Relaxed structures from a DFT study of interstitial H next to interstitial H in SiGe (F-43m)

They can include metastable forms and reference structures, such as a clean host or a free molecule. Learned potentials proposed many of the starting structures, and made any amorphous part.

A periodic cell (Ge128H2Si128), relaxed in HSE06:
258
Lattice="-11.1025 11.1025 11.1025 11.1025 -11.1025 11.1025 11.1025 11.1025 -11.1025" pbc="T T T"
Ge 8.323 8.326 -8.323
Ge 11.101 11.099 -8.326
Si 9.708 6.938 -6.933
Si 6.937 9.714 -6.937
Ge 8.326 11.102 -5.551
Ge 13.877 5.548 -5.547
Ge 8.322 5.55 -5.547
Ge 5.549 8.327 -5.549
Ge 11.099 8.326 -5.547
Si 4.163 4.165 -4.165
Si 9.713 4.163 -4.162
Si 15.265 4.162 -4.161
Si 6.936 6.939 -4.16
Si 12.489 6.938 -4.161
Si 4.162 9.715 -4.162
Si 9.712 9.714 -4.161
Si 6.939 12.489 -4.164
Ge 8.326 2.775 -2.775
Ge 13.877 2.775 -2.774
Ge 5.549 5.551 -2.774
Ge 11.101 5.551 -2.774
Ge 2.775 8.327 -2.774
Ge 8.325 8.327 -2.774
Ge 5.551 11.102 -2.775
Ge 2.776 13.876 -2.778
Si 4.168 1.395 -1.392
Si 9.716 1.39 -1.387
Si 15.265 1.387 -1.387
Si 1.387 4.164 -1.388
Si 6.94 4.165 -1.387
Si 12.49 4.164 -1.387
Si 4.162 6.939 -1.387
Si 9.714 6.94 -1.387
Si 1.388 9.715 -1.387
Si 6.938 9.715 -1.387
Si 4.163 12.49 -1.388
Ge 2.775 0.024 0.001
Ge 8.33 0.003 0.001
Ge 13.878 -0.001 0
Ge 19.425 0.003 0
Ge 5.554 2.778 0.002
Ge 11.103 2.777 0.001
Ge 16.652 2.777 0
Ge 2.775 5.551 0
Ge 8.327 5.552 0.001
Ge 13.878 5.552 0
Ge 0 8.327 0
Ge 5.55 8.327 0
Ge 11.102 8.327 0
Ge 2.775 11.103 0
Ge 8.327 11.102 0
Ge -0.004 13.876 0.002
Ge 5.554 13.876 -0.001
Ge 2.775 16.63 0.001
H 2.776 19.048 0.001
Si 4.185 -1.373 1.41
Si 9.716 -1.387 1.389
Si 15.265 -1.388 1.388
Si 20.807 -1.386 1.39
Si 1.382 1.395 1.393
Si 6.945 1.394 1.389
Si 12.49 1.387 1.388
Si 18.039 1.39 1.388
Si -1.39 4.165 1.388
Si 4.163 4.164 1.389
Si 9.717 4.166 1.388
Si 15.265 4.164 1.388
Si 1.388 6.939 1.388
Si 6.938 6.939 1.388
Si 12.49 6.94 1.388
Si -1.388 9.715 1.388
Si 4.162 9.715 1.388
Si 9.714 9.714 1.388
Si 1.387 12.49 1.389
Si 6.94 12.489 1.388
Si 4.168 15.259 1.393
Si 1.365 18.027 1.41
Ge 2.775 -2.775 2.796
Ge 8.33 -2.774 2.779
Ge 13.878 -2.776 2.776
Ge 5.565 0.015 2.791
Ge 11.103 0.001 2.777
Ge 16.653 -0.001 2.775
Ge -2.776 2.775 2.776
Ge 2.776 2.778 2.779
Ge 8.331 2.78 2.777
Ge 13.878 2.775 2.775
Ge 0.001 5.551 2.775
Ge 5.551 5.552 2.776
Ge 11.103 5.553 2.776
Ge -2.775 8.327 2.775
Ge 2.775 8.327 2.775
Ge 8.325 8.327 2.775
Ge -0.001 11.102 2.776
Ge 5.549 11.103 2.775
Ge 2.774 13.876 2.779
Ge -0.015 16.639 2.791
Si 4.164 -4.164 4.173
Si 9.716 -4.163 4.166
Si 15.265 -4.163 4.164
Si 1.386 -1.387 4.173
Si 6.944 -1.387 4.17
Si 12.49 -1.388 4.164
Si -1.388 1.387 4.163
Si 4.164 1.394 4.17
Si 9.715 1.389 4.165
Si 15.265 1.385 4.161
Si -4.163 4.163 4.163
Si 1.387 4.165 4.165
Si 6.939 4.165 4.165
Si 12.49 4.162 4.162
Si -1.386 6.939 4.161
Si 4.162 6.939 4.163
Si 9.712 6.94 4.162
Si -4.162 9.714 4.162
Si 1.388 9.715 4.163
Si 6.936 9.715 4.161
Si -1.389 12.489 4.164
Si 4.163 12.489 4.165
Si -4.165 15.265 4.165
Si 1.386 15.26 4.17
Ge 16.654 2.772 5.547
Ge 13.878 5.548 5.548
Ge -2.772 5.551 5.548
Ge -5.549 8.326 5.548
Ge 11.099 8.328 5.548
Ge 8.322 11.103 5.548
Ge 8.326 -5.55 5.552
Ge 13.877 -5.55 5.551
Ge 5.554 -2.774 5.555
Ge 11.103 -2.775 5.553
Ge 2.776 0.003 5.555
Ge 8.33 0.001 5.556
Ge 13.878 -0.001 5.551
Ge 0 2.775 5.551
Ge 5.552 2.78 5.556
Ge 11.102 2.777 5.552
Ge 2.775 5.552 5.553
Ge 8.327 5.552 5.552
Ge 0.001 8.327 5.55
Ge 5.549 8.327 5.55
Ge -2.776 11.102 5.552
Ge 2.775 11.102 5.553
Ge -5.552 13.877 5.552
Ge -0.002 13.874 5.556
Ge 5.55 13.879 5.551
Si 9.714 -6.938 6.939
Si 6.94 -4.163 6.941
Si 12.49 -4.163 6.94
Si 4.164 -1.387 6.941
Si 9.717 -1.388 6.942
Si 1.388 1.39 6.942
Si 6.939 1.389 6.941
Si 12.49 1.387 6.938
Si -1.387 4.163 6.939
Si 4.163 4.166 6.942
Si 9.715 4.165 6.94
Si 15.267 4.158 6.933
Si -4.158 6.938 6.934
Si 1.388 6.94 6.94
Si 6.937 6.94 6.938
Si 12.489 6.938 6.93
Si -1.386 9.714 6.938
Si 4.162 9.714 6.94
Si 9.708 9.716 6.934
Si -4.165 12.489 6.94
Si 1.387 12.488 6.942
Si 6.937 12.491 6.939
Ge 8.322 -8.323 8.326
Ge 13.877 -8.324 8.324
Ge 11.102 -5.551 8.327
Ge 5.549 -5.55 8.327
Ge 2.775 -2.775 8.327
Ge 8.328 -2.775 8.329
Ge 0.001 -0.001 8.327
Ge 5.551 0.001 8.328
Ge 11.103 0.001 8.329
Ge -2.772 2.772 8.326
Ge 2.776 2.777 8.329
Ge 8.327 2.777 8.328
Ge -5.537 5.536 8.313
Ge 0.001 5.551 8.327
Ge 5.551 5.553 8.329
Ge 11.102 5.555 8.327
Ge -2.772 8.326 8.324
Ge 2.775 8.327 8.328
Ge 8.323 8.328 8.324
Ge -5.551 11.099 8.327
Ge -0.001 11.101 8.329
Ge 5.55 11.103 8.327
Si 9.708 -9.709 9.714
Si 6.936 -6.936 9.715
Si 4.162 -4.163 9.715
Si 9.715 -4.163 9.716
Si 1.388 -1.388 9.715
Si 6.938 -1.388 9.715
Si -1.386 1.385 9.715
Si 4.162 1.388 9.716
Si 9.713 1.387 9.715
Si -4.158 4.158 9.714
Si 1.388 4.164 9.716
Si 6.937 4.162 9.716
Si 12.485 4.156 9.71
Si -6.918 6.925 9.693
Si -1.387 6.938 9.714
Si 4.163 6.94 9.716
Si 9.705 6.938 9.714
Si -4.155 9.716 9.714
Si 1.387 9.714 9.716
Si 6.937 9.716 9.714
Si 12.468 9.729 9.693
Ge 11.099 -8.324 11.102
Ge 8.325 -5.55 11.103
Ge 5.55 -2.775 11.103
Ge 2.775 -0.001 11.103
Ge 8.325 -0.001 11.103
Ge 0.001 2.775 11.103
Ge 5.549 2.775 11.103
Ge -2.772 5.548 11.102
Ge 8.323 5.548 11.104
Ge 2.775 5.552 11.103
Ge -5.532 8.327 11.103
Ge 0 8.327 11.103
Ge 5.551 8.327 11.103
Ge 11.082 8.327 11.103
H -8.327 8.708 11.103
Si 6.938 -4.163 12.49
Si 4.162 -1.388 12.491
Si 1.388 1.388 12.49
Si 6.936 1.385 12.491
Si -1.386 4.162 12.49
Si 4.162 4.164 12.49
Si 9.708 4.158 12.492
Si -4.154 6.938 12.492
Si 1.387 6.94 12.49
Si 6.937 6.938 12.492
Ge 5.551 -5.552 13.877
Ge 2.775 -2.775 13.878
Ge -0.001 0.001 13.877
Ge 5.549 -0.001 13.879
Ge -2.777 2.777 13.878
Ge 2.775 2.777 13.877
Ge 8.322 2.772 13.88
Ge -5.551 5.555 13.879
Ge -0.001 5.553 13.877
Ge 5.55 5.551 13.879
Si 4.164 -4.164 15.265
Si 1.386 -1.387 15.265
Si -1.389 1.389 15.265
Si 4.163 1.39 15.264
Si -4.165 4.165 15.266
Si 1.387 4.166 15.264
Ge -0.001 2.78 16.65
Ge 2.774 0.003 16.65
Si 4.164 -1.387 18.032
Si 1.386 1.393 18.036
Ge 2.775 -2.775 19.41
Ge -0.015 0.015 19.415

A periodic cell (Ge128H2Si128), relaxed in DD-r2SCAN (7.7% exact exchange):
258
Lattice="-11.0769 11.0769 11.0769 11.0769 -11.0769 11.0769 11.0769 11.0769 -11.0769" pbc="T T T"
Ge 8.303 8.306 -8.304
Ge 11.076 11.073 -8.307
Si 9.685 6.922 -6.917
Si 6.92 9.692 -6.921
Ge 8.303 5.538 -5.534
Ge 13.845 5.535 -5.534
Ge 5.536 8.307 -5.537
Ge 11.073 8.306 -5.534
Ge 8.307 11.076 -5.538
Si 4.153 4.155 -4.155
Si 9.691 4.153 -4.152
Si 15.23 4.152 -4.151
Si 6.92 6.923 -4.151
Si 12.46 6.922 -4.152
Si 4.152 9.692 -4.153
Si 9.69 9.692 -4.151
Si 6.923 12.46 -4.154
Ge 8.307 2.768 -2.768
Ge 13.845 2.768 -2.767
Ge 5.536 5.538 -2.767
Ge 11.076 5.538 -2.768
Ge 2.769 8.308 -2.768
Ge 8.305 8.307 -2.767
Ge 5.538 11.077 -2.769
Si 4.158 1.392 -1.389
Si 9.694 1.387 -1.384
Si 15.23 1.384 -1.384
Si 1.384 4.154 -1.385
Si 6.924 4.155 -1.384
Si 12.462 4.154 -1.384
Si 4.153 6.923 -1.384
Si 9.692 6.924 -1.384
Si 1.385 9.693 -1.384
Si 6.922 9.692 -1.384
Si 4.154 12.461 -1.385
Ge 2.769 0.023 0
Ge 8.311 0.003 0.001
Ge 13.846 -0.001 0
Ge 19.38 0.003 -0.001
Ge 5.541 2.771 0.001
Ge 11.078 2.77 0.001
Ge 16.613 2.77 0
Ge 2.769 5.538 0
Ge 8.308 5.539 0.001
Ge 13.846 5.539 0
Ge 0 8.308 0
Ge 5.537 8.308 0
Ge 11.077 8.308 0
Ge 2.769 11.077 0
Ge 8.308 11.076 0
Ge 5.541 13.844 -0.001
Ge 2.769 16.592 0
H 2.769 19.007 0.001
Si 4.177 -1.369 1.409
Si 9.693 -1.384 1.386
Si 15.23 -1.385 1.384
Si 20.758 -1.383 1.386
Si 1.379 1.392 1.39
Si 6.929 1.39 1.386
Si 12.461 1.384 1.384
Si 17.997 1.386 1.385
Si -1.387 4.155 1.385
Si 4.154 4.154 1.385
Si 9.694 4.156 1.385
Si 15.23 4.154 1.384
Si 1.385 6.923 1.384
Si 6.922 6.923 1.384
Si 12.461 6.924 1.385
Si -1.384 9.692 1.384
Si 4.153 9.693 1.384
Si 9.692 9.692 1.384
Si 1.384 12.461 1.385
Si 6.924 12.46 1.385
Si 4.158 15.224 1.39
Si 1.36 17.985 1.409
Ge 2.769 -2.769 2.792
Ge 8.311 -2.768 2.773
Ge 13.846 -2.769 2.769
Ge 5.553 0.016 2.785
Ge 11.078 0.001 2.77
Ge 16.615 -0.001 2.768
Ge -2.769 2.768 2.769
Ge 2.77 2.771 2.773
Ge 8.312 2.774 2.771
Ge 13.846 2.768 2.768
Ge 0.001 5.538 2.768
Ge 5.538 5.539 2.77
Ge 11.078 5.54 2.77
Ge -2.768 8.307 2.768
Ge 2.769 8.308 2.769
Ge 8.305 8.308 2.768
Ge -0.001 11.077 2.77
Ge 5.536 11.077 2.768
Ge 2.768 13.844 2.772
Ge -0.016 16.6 2.785
Si 4.155 -4.155 4.164
Si 9.694 -4.153 4.156
Si 15.23 -4.153 4.154
Si 1.383 -1.383 4.164
Si 6.929 -1.384 4.16
Si 12.461 -1.385 4.154
Si -1.384 1.383 4.153
Si 4.154 1.39 4.161
Si 9.693 1.385 4.155
Si 15.23 1.382 4.152
Si -4.154 4.153 4.153
Si 1.384 4.155 4.156
Si 6.923 4.155 4.155
Si 12.461 4.152 4.152
Si -1.382 6.923 4.151
Si 4.152 6.923 4.153
Si 9.69 6.924 4.152
Si -4.152 9.692 4.152
Si 1.385 9.692 4.153
Si 6.92 9.692 4.151
Si -1.386 12.46 4.155
Si 4.153 12.46 4.156
Si -4.156 15.23 4.155
Si 1.383 15.225 4.161
Ge 8.307 -5.538 5.538
Ge 13.845 -5.538 5.538
Ge 5.541 -2.768 5.543
Ge 11.078 -2.769 5.54
Ge 2.77 0.003 5.543
Ge 8.311 0.001 5.543
Ge 13.846 -0.001 5.538
Ge 0 2.768 5.538
Ge 5.539 2.774 5.543
Ge 11.077 2.77 5.539
Ge 16.616 2.765 5.534
Ge -2.765 5.538 5.534
Ge 2.769 5.539 5.539
Ge 8.307 5.539 5.539
Ge 13.847 5.535 5.534
Ge -5.536 8.307 5.535
Ge 0.001 8.307 5.537
Ge 5.536 8.308 5.537
Ge 11.073 8.309 5.535
Ge -2.77 11.076 5.539
Ge 2.768 11.076 5.539
Ge 8.303 11.078 5.534
Ge -5.54 13.845 5.539
Ge -0.002 13.842 5.543
Ge 5.537 13.847 5.538
Si 9.691 -6.922 6.923
Si 6.924 -4.153 6.925
Si 12.462 -4.154 6.924
Si 4.154 -1.384 6.925
Si 9.695 -1.385 6.926
Si 1.384 1.387 6.926
Si 6.923 1.385 6.925
Si 12.461 1.383 6.922
Si 15.231 4.148 6.917
Si -1.384 4.153 6.922
Si 4.153 4.156 6.926
Si 9.692 4.155 6.924
Si -4.148 6.922 6.917
Si 1.385 6.924 6.923
Si 6.92 6.924 6.921
Si 12.46 6.922 6.913
Si -1.383 9.692 6.921
Si 4.153 9.692 6.923
Si 9.685 9.693 6.917
Si -4.155 12.46 6.924
Si 1.384 12.459 6.926
Si 6.921 12.462 6.922
Ge 8.303 -8.303 8.307
Ge 13.844 -8.305 8.305
Ge 5.537 -5.537 8.308
Ge 11.076 -5.538 8.308
Ge 2.769 -2.769 8.308
Ge 8.309 -2.769 8.31
Ge 0.001 -0.001 8.308
Ge 5.539 0.001 8.309
Ge 11.078 0.001 8.309
Ge -2.765 2.765 8.307
Ge 2.769 2.77 8.309
Ge 8.308 2.77 8.308
Ge 13.847 2.767 8.305
Ge -5.523 5.523 8.292
Ge 0.001 5.538 8.307
Ge 5.538 5.54 8.309
Ge 11.076 5.542 8.307
Ge -2.766 8.306 8.305
Ge 2.769 8.308 8.308
Ge 8.303 8.309 8.305
Ge -5.539 11.073 8.307
Ge -0.001 11.075 8.309
Ge 5.537 11.077 8.307
Si 9.685 -9.687 9.691
Si 6.92 -6.921 9.693
Si 4.153 -4.153 9.693
Si 9.693 -4.154 9.693
Si 1.384 -1.385 9.693
Si 6.923 -1.385 9.693
Si -1.383 1.382 9.693
Si 4.153 1.384 9.693
Si 9.69 1.383 9.693
Si -4.148 4.148 9.691
Si 12.456 4.147 9.688
Si 1.385 4.154 9.693
Si 6.92 4.152 9.693
Si -6.9 6.908 9.669
Si -1.383 6.922 9.692
Si 4.153 6.924 9.693
Si 9.681 6.922 9.691
Si -4.144 9.694 9.691
Si 1.384 9.692 9.693
Si 6.921 9.693 9.692
Si 12.437 9.707 9.669
Ge 11.073 -8.305 11.076
Ge 8.306 -5.538 11.077
Ge 5.538 -2.769 11.077
Ge 2.769 -0.001 11.077
Ge 8.306 -0.001 11.077
Ge 0.001 2.768 11.077
Ge 5.536 2.768 11.078
Ge 11.073 2.767 11.078
Ge -2.766 5.535 11.076
Ge 2.769 5.539 11.077
Ge 8.303 5.535 11.078
Ge -5.516 8.308 11.077
Ge 0 8.308 11.077
Ge 5.538 8.308 11.077
Ge 11.054 8.308 11.077
H -8.308 8.686 11.077
Si 6.923 -4.153 12.461
Si 4.153 -1.385 12.462
Si 1.385 1.384 12.461
Si 6.92 1.382 12.462
Si 9.685 4.148 12.463
Si -1.383 4.152 12.461
Si 4.153 4.154 12.461
Si -4.144 6.922 12.463
Si 1.384 6.924 12.461
Si 6.921 6.922 12.463
Ge 5.539 -5.539 13.845
Ge 2.769 -2.769 13.846
Ge -0.001 0.001 13.845
Ge 5.537 -0.001 13.846
Ge -2.77 2.77 13.846
Ge 2.768 2.77 13.845
Ge 8.303 2.765 13.847
Ge -5.539 5.542 13.847
Ge -0.001 5.54 13.845
Ge 5.537 5.538 13.847
Si 4.154 -4.155 15.229
Si 1.383 -1.384 15.229
Si -1.386 1.385 15.23
Si 4.153 1.387 15.229
Si -4.155 4.155 15.23
Si 1.384 4.156 15.228
Ge 2.768 0.003 16.611
Ge -0.002 2.774 16.611
Si 4.155 -1.383 17.99
Si 1.383 1.39 17.993
Ge 2.769 -2.769 19.362
Ge -0.016 0.016 19.369

A periodic cell (Ge128H2Si128), relaxed in r2SCAN:
258
Lattice="-11.0934 11.0934 11.0934 11.0934 -11.0934 11.0934 11.0934 11.0934 -11.0934" pbc="T T T"
Ge 8.315 8.319 -8.317
Ge 11.092 11.09 -8.319
Si 9.7 6.933 -6.927
Si 6.931 9.706 -6.931
Ge 8.315 5.546 -5.542
Ge 13.865 5.543 -5.542
Ge 5.545 8.32 -5.545
Ge 11.09 8.319 -5.542
Ge 8.32 11.093 -5.547
Si 4.159 4.161 -4.161
Si 9.705 4.159 -4.159
Si 15.252 4.158 -4.158
Si 6.93 6.933 -4.157
Si 12.479 6.932 -4.158
Si 4.159 9.707 -4.159
Si 9.704 9.706 -4.158
Si 6.933 12.479 -4.16
Ge 8.319 2.773 -2.773
Ge 13.866 2.772 -2.772
Ge 5.545 5.546 -2.772
Ge 11.092 5.546 -2.772
Ge 2.773 8.32 -2.772
Ge 8.318 8.32 -2.772
Ge 5.546 11.093 -2.773
Si 4.164 1.394 -1.391
Si 9.708 1.389 -1.386
Si 15.252 1.386 -1.386
Si 1.386 4.16 -1.387
Si 6.934 4.161 -1.386
Si 12.48 4.161 -1.386
Si 4.159 6.933 -1.386
Si 9.706 6.934 -1.386
Si 1.387 9.707 -1.386
Si 6.932 9.707 -1.386
Si 4.16 12.48 -1.387
Ge 2.773 0.024 0
Ge 8.324 0.003 0.001
Ge 13.866 -0.001 0
Ge 19.409 0.003 -0.001
Ge 5.549 2.776 0.001
Ge 11.094 2.775 0.001
Ge 16.638 2.775 0
Ge 2.773 5.546 0
Ge 8.32 5.548 0.001
Ge 13.866 5.548 0
Ge 0 8.32 0
Ge 5.545 8.32 0
Ge 11.093 8.32 0
Ge 2.773 11.094 0
Ge 8.32 11.092 0
Ge 5.549 13.864 -0.001
Ge 2.773 16.616 0
H 2.773 19.034 0.001
Si 4.183 -1.371 1.411
Si 9.708 -1.386 1.388
Si 15.253 -1.387 1.386
Si 20.789 -1.385 1.388
Si 1.381 1.394 1.392
Si 6.939 1.393 1.388
Si 12.48 1.386 1.386
Si 18.024 1.389 1.387
Si -1.389 4.161 1.387
Si 4.16 4.16 1.387
Si 9.709 4.163 1.387
Si 15.252 4.161 1.386
Si 1.387 6.933 1.386
Si 6.932 6.933 1.386
Si 12.48 6.934 1.387
Si -1.386 9.707 1.386
Si 4.159 9.707 1.386
Si 9.706 9.706 1.386
Si 1.386 12.48 1.387
Si 6.934 12.479 1.387
Si 4.164 15.246 1.392
Si 1.363 18.012 1.41
Ge 2.773 -2.773 2.797
Ge 8.323 -2.772 2.777
Ge 13.866 -2.773 2.773
Ge 5.561 0.016 2.789
Ge 11.094 0.001 2.774
Ge 16.64 -0.001 2.772
Ge -2.774 2.773 2.773
Ge 2.774 2.776 2.777
Ge 8.324 2.778 2.775
Ge 13.866 2.772 2.772
Ge 0.001 5.546 2.772
Ge 5.546 5.547 2.774
Ge 11.094 5.548 2.774
Ge -2.772 8.32 2.772
Ge 2.773 8.32 2.773
Ge 8.318 8.32 2.772
Ge -0.001 11.093 2.774
Ge 5.545 11.094 2.772
Ge 2.772 13.864 2.777
Ge -0.016 16.624 2.789
Si 4.161 -4.161 4.171
Si 9.708 -4.159 4.162
Si 15.252 -4.159 4.16
Si 1.385 -1.385 4.171
Si 6.939 -1.386 4.166
Si 12.48 -1.387 4.16
Si -1.387 1.385 4.16
Si 4.161 1.393 4.167
Si 9.707 1.387 4.161
Si 15.253 1.384 4.158
Si -4.16 4.159 4.159
Si 1.386 4.161 4.162
Si 6.933 4.161 4.161
Si 12.48 4.158 4.158
Si -1.385 6.933 4.158
Si 4.159 6.933 4.159
Si 9.704 6.934 4.158
Si -4.159 9.706 4.158
Si 1.387 9.707 4.159
Si 6.93 9.707 4.158
Si -1.388 12.479 4.161
Si 4.159 12.479 4.162
Si 1.385 15.248 4.167
Si -4.162 15.253 4.161
Ge 8.319 -5.546 5.547
Ge 13.866 -5.546 5.546
Ge 11.094 -2.773 5.548
Ge 13.866 -0.001 5.546
Ge 0 2.773 5.546
Ge 11.093 2.774 5.547
Ge 16.64 2.769 5.543
Ge -2.77 5.546 5.543
Ge 2.773 5.548 5.548
Ge 8.32 5.548 5.547
Ge 13.867 5.543 5.543
Ge -5.544 8.319 5.543
Ge 0.001 8.32 5.545
Ge 5.545 8.32 5.545
Ge 11.09 8.321 5.543
Ge -2.774 11.092 5.547
Ge 2.772 11.092 5.548
Ge 8.315 11.094 5.543
Ge -5.548 13.866 5.547
Ge 5.546 13.867 5.546
Ge 5.549 -2.772 5.551
Ge 2.774 0.003 5.551
Ge 8.324 0.001 5.551
Ge 5.547 2.778 5.551
Ge -0.002 13.862 5.551
Si 9.705 -6.932 6.933
Si 6.935 -4.159 6.936
Si 12.48 -4.16 6.934
Si 4.16 -1.386 6.935
Si 9.709 -1.387 6.936
Si 1.386 1.389 6.936
Si 6.934 1.387 6.935
Si 12.48 1.385 6.932
Si -1.386 4.159 6.933
Si 4.159 4.163 6.936
Si 9.707 4.161 6.934
Si 15.254 4.154 6.927
Si -4.155 6.932 6.927
Si 1.386 6.934 6.934
Si 6.931 6.934 6.932
Si 12.478 6.932 6.923
Si -1.385 9.706 6.932
Si 4.159 9.706 6.934
Si 9.7 9.708 6.927
Si -4.161 12.479 6.934
Si 1.386 12.477 6.936
Si 6.932 12.481 6.933
Ge 8.315 -8.316 8.319
Ge 13.865 -8.318 8.317
Ge 5.545 -5.545 8.32
Ge 11.093 -5.546 8.32
Ge 2.773 -2.773 8.32
Ge 8.321 -2.773 8.322
Ge 0.001 -0.001 8.32
Ge 5.547 0.001 8.321
Ge 11.094 0 8.322
Ge -2.77 2.769 8.319
Ge 2.773 2.775 8.322
Ge 8.32 2.774 8.321
Ge 13.867 2.771 8.317
Ge -5.532 5.531 8.305
Ge 0.001 5.546 8.32
Ge 5.546 5.548 8.322
Ge 11.092 5.551 8.32
Ge -2.77 8.319 8.317
Ge 2.773 8.32 8.321
Ge 8.315 8.321 8.317
Ge -5.547 11.09 8.32
Ge -0.001 11.092 8.322
Ge 5.545 11.094 8.32
Si 9.699 -9.701 9.706
Si 6.93 -6.931 9.707
Si 4.159 -4.159 9.707
Si 9.707 -4.16 9.708
Si 1.387 -1.387 9.707
Si 6.933 -1.387 9.707
Si -1.385 1.384 9.707
Si 4.159 1.386 9.707
Si 9.705 1.385 9.707
Si -4.154 4.154 9.706
Si 1.387 4.161 9.708
Si 6.931 4.158 9.707
Si 12.475 4.153 9.702
Si -6.91 6.918 9.683
Si -1.386 6.932 9.706
Si 4.159 6.934 9.707
Si 9.696 6.932 9.706
Si -4.15 9.708 9.706
Si 1.386 9.706 9.707
Si 6.931 9.708 9.706
Si 12.456 9.722 9.683
Ge 11.09 -8.317 11.092
Ge 8.319 -5.546 11.093
Ge 5.546 -2.773 11.094
Ge 2.773 -0.001 11.094
Ge 8.319 -0.001 11.094
Ge 0.001 2.772 11.093
Ge 5.545 2.772 11.094
Ge 11.09 2.771 11.095
Ge -2.77 5.543 11.093
Ge 2.773 5.548 11.094
Ge 8.315 5.543 11.095
Ge -5.524 8.32 11.094
Ge 0 8.32 11.094
Ge 5.546 8.32 11.094
Ge 11.07 8.32 11.094
H -8.321 8.7 11.093
Si 6.933 -4.16 12.48
Si 4.159 -1.387 12.48
Si 1.387 1.386 12.48
Si 6.93 1.384 12.48
Si -1.385 4.158 12.48
Si 4.159 4.161 12.48
Si 9.699 4.154 12.481
Si -4.15 6.932 12.482
Si 1.386 6.934 12.48
Si 6.931 6.933 12.481
Ge 5.547 -5.547 13.866
Ge 2.773 -2.773 13.867
Ge -0.001 0.001 13.866
Ge 5.545 -0.001 13.867
Ge -2.774 2.774 13.867
Ge 2.772 2.775 13.865
Ge 8.315 2.769 13.868
Ge -0.001 5.548 13.866
Ge 5.545 5.546 13.868
Ge -5.547 5.551 13.867
Si 4.16 -4.161 15.252
Si 1.385 -1.386 15.252
Si -1.388 1.387 15.252
Si 4.159 1.389 15.251
Si -4.161 4.161 15.253
Si 1.386 4.163 15.251
Ge 2.772 0.003 16.636
Ge -0.002 2.778 16.636
Si 4.161 -1.385 18.017
Si 1.385 1.393 18.02
Ge 2.773 -2.773 19.39
Ge -0.016 0.016 19.398
